Relaxed structures from a DFT study of gaseous Hf(NMe2)2(OH); name: bis(dimethylamido)(hydroxo)hafnium

They can include metastable forms and fragments. An ion may have rearranged or come apart. Learned potentials proposed many of the starting structures.

The neutral form of Hf(NMe2)2(OH) (4 C, 13 H, 1 Hf, 2 N and 1 O atoms, doublet), relaxed in ωB97X-D3(BJ):
21
pbc="F F F"
Hf -0.069 0.413 0.82
C -1.696 -1.474 -1.032
N -1.631 -0.741 0.216
C -2.823 -0.914 1.027
H -0.776 -1.325 -1.623
H -1.805 -2.563 -0.865
H -2.547 -1.145 -1.659
H -2.987 -1.977 1.292
H -3.731 -0.558 0.501
H -2.738 -0.345 1.967
C 1.976 0.143 -1.636
N 1.597 0.654 -0.336
C 2.625 1.508 0.238
H 2.902 -0.462 -1.585
H 2.154 0.961 -2.362
H 1.184 -0.5 -2.052
H 3.581 0.967 0.382
H 2.313 1.886 1.229
H 2.831 2.392 -0.397
O -0.282 1.273 2.553
H -0.079 1.807 3.318

The cation of Hf(NMe2)2(OH) (4 C, 13 H, 1 Hf, 2 N and 1 O atoms, charge +1, singlet), relaxed in ωB97X-D3(BJ):
21
pbc="F F F"
Hf 0.269 -0.217 1.138
C -1.19 -1.738 -0.693
N -1.453 -0.848 0.438
C -2.864 -0.624 0.722
H -0.094 -1.892 -0.824
H -1.633 -2.735 -0.529
H -1.568 -1.329 -1.644
H -3.37 -1.576 0.956
H -3.368 -0.167 -0.146
H -2.97 0.05 1.584
C 1.406 0.566 -1.749
N 1.447 0.486 -0.295
C 2.56 1.249 0.283
H 2.325 0.141 -2.189
H 1.322 1.615 -2.078
H 0.543 0.014 -2.145
H 3.531 0.859 -0.066
H 2.557 1.181 1.389
H 2.495 2.319 0.024
O 0.019 0.953 2.608
H 0.038 1.693 3.218

The anion of Hf(NMe2)2(OH) (4 C, 13 H, 1 Hf, 2 N and 1 O atoms, charge -1, singlet), relaxed in ωB97X-D3(BJ):
21
pbc="F F F"
Hf -0.252 0.823 0.867
C -1.888 -0.709 -1.144
N -1.617 -0.623 0.272
C -2.384 -1.56 1.047
H -1.318 0.066 -1.692
H -1.609 -1.701 -1.569
H -2.958 -0.536 -1.386
H -2.179 -2.616 0.759
H -3.48 -1.403 0.938
H -2.139 -1.46 2.118
C 1.827 -0.293 -1.22
N 1.515 0.697 -0.221
C 2.623 1.585 0.033
H 2.71 -0.91 -0.939
H 2.057 0.162 -2.21
H 0.982 -0.986 -1.362
H 3.526 1.04 0.391
H 2.356 2.326 0.806
H 2.923 2.156 -0.873
O -0.161 1.516 2.726
H -0.534 2.424 2.659
